Relaxed surfaces of Sc2C3N6 (R-3c)

Miller indices refer to the conventional cell with roughly a = 6.0 Å, c = 29.1 Å. A slab's termination, or an adsorbate's site, needn't be the most stable one. Unless it was free, the lattice is the bulk crystal's, which may come from another functional.

A (01-12) slab (18 C, 36 N and 12 Sc atoms), relaxed in r2SCAN+rVV10:
66
Lattice="5.9168 0 0 0 10.2494 0 0 0 28.559" pbc="T T F"
N 5.331 2.859 7.61
N 3.544 7.983 7.61
C 5.025 3.938 8.042
C 3.851 9.062 8.042
N 4.731 5.05 8.522
N 4.144 10.175 8.522
Sc 5.803 1.191 8.769
Sc 3.073 6.316 8.769
N 1.777 2.225 9.405
C 1.812 3.442 9.392
N 1.783 4.664 9.381
N 1.182 7.349 9.405
C 1.146 8.567 9.392
N 1.176 9.788 9.381
Sc 2.923 0.597 10.234
Sc 0.035 5.722 10.234
N 4.73 1.798 10.494
N 4.145 6.923 10.494
C 5.024 2.878 10.987
C 3.851 8.003 10.987
N 5.348 3.956 11.446
N 3.527 9.08 11.446
N 2.311 1.153 12.273
N 0.648 6.277 12.273
C 2.032 2.213 12.806
C 0.926 7.338 12.806
N 1.777 3.263 13.377
N 1.182 8.388 13.377
Sc 0.01 4.524 13.47
Sc 2.949 9.649 13.47
N 4.731 0.49 14.211
N 4.144 5.615 14.211
C 4.755 1.708 14.28
N 4.731 2.927 14.348
C 4.12 6.833 14.28
N 4.144 8.051 14.348
Sc 2.949 4.017 15.09
Sc 0.01 9.142 15.09
N 1.777 0.154 15.182
N 1.182 5.278 15.182
C 2.032 1.203 15.754
C 0.926 6.328 15.754
N 2.311 2.264 16.286
N 0.648 7.389 16.286
N 3.527 4.586 17.113
N 5.348 9.711 17.113
C 5.024 0.539 17.572
C 3.851 5.664 17.572
N 4.73 1.619 18.065
N 4.145 6.743 18.065
Sc 2.923 2.82 18.325
Sc 0.035 7.944 18.325
N 1.777 1.192 19.154
N 1.176 3.878 19.178
C 1.146 5.099 19.167
N 1.182 6.317 19.154
N 1.783 9.003 19.178
C 1.812 10.224 19.167
Sc 5.803 2.226 19.79
Sc 3.073 7.351 19.79
N 4.144 3.492 20.037
N 4.731 8.616 20.037
C 3.851 4.604 20.517
C 5.025 9.729 20.517
N 5.331 0.558 20.949
N 3.544 5.683 20.949

A (11-20) slab (24 C, 48 N and 16 Sc atoms), relaxed in r2SCAN+rVV10:
88
Lattice="10.2494 0 0 -3.4157 9.6623 0 0 0 26.1401" pbc="T T F"
C 0.001 7.247 7.462
N 1.221 7.19 7.469
N -1.22 7.303 7.469
N 3.373 1.614 7.597
N 0.044 3.217 7.597
C 2.35 1.037 7.857
C 1.067 3.794 7.857
N 1.276 0.482 8.16
N 2.141 4.349 8.16
Sc 2.609 6.368 8.638
Sc -2.608 8.125 8.638
Sc -0.467 1.571 8.746
Sc 3.883 3.261 8.746
N 4.652 5.315 8.818
N 5.599 9.179 8.818
C 5.665 5.829 9.283
C 4.586 8.664 9.283
N 6.665 6.382 9.716
N 3.586 8.112 9.716
N 5.612 2.432 9.821
C 6.833 2.416 9.797
N 8.055 2.399 9.821
N 0.499 2.265 10.549
N 2.918 2.566 10.549
N 1.566 6.312 10.496
N -1.564 8.181 10.496
C 1.708 2.416 10.567
C 0.5 5.761 10.727
C -0.499 8.732 10.727
N -0.571 5.244 10.986
N 0.573 9.25 10.986
Sc 4.557 1.589 11.602
Sc -1.141 3.242 11.602
Sc 7.876 6.438 11.558
Sc 2.375 8.055 11.558
N 6.329 0.41 12.166
N 7.337 4.421 12.166
C 7.387 0.929 12.482
C 6.279 3.902 12.482
N 8.429 1.49 12.769
N 5.237 3.342 12.769
N 3.908 7.147 12.784
C 5.125 7.247 12.761
N 6.342 7.347 12.784
N 3.305 1.49 13.371
N 0.112 3.342 13.371
N -1.216 7.147 13.356
C 0.001 7.247 13.379
N 1.217 7.347 13.356
C 2.262 0.929 13.658
C 1.155 3.902 13.658
N 1.204 0.41 13.974
N 2.213 4.421 13.974
Sc 9.682 1.589 14.538
Sc 3.984 3.242 14.538
Sc 2.751 6.438 14.582
Sc -2.75 8.055 14.582
N 4.553 5.244 15.154
N 5.697 9.25 15.154
C 5.625 5.761 15.413
C 4.626 8.732 15.413
N 5.623 2.265 15.591
C 6.833 2.416 15.573
N 8.043 2.566 15.591
N 6.69 6.312 15.644
N 3.56 8.181 15.644
N 0.487 2.432 16.319
C 1.708 2.416 16.343
N 2.93 2.399 16.319
N 1.54 6.382 16.424
N -1.539 8.112 16.424
C 0.54 5.829 16.858
C -0.539 8.664 16.858
N -0.473 5.315 17.322
N 0.474 9.179 17.322
Sc 4.658 1.571 17.394
Sc 9.008 3.261 17.394
Sc 7.733 6.368 17.502
Sc 2.517 8.125 17.502
N 6.401 0.482 17.98
N 7.265 4.349 17.98
C 7.475 1.037 18.283
C 6.191 3.794 18.283
N 8.498 1.614 18.544
N 5.168 3.217 18.544
C 5.125 7.247 18.678
N 6.346 7.19 18.671
N 3.905 7.303 18.671
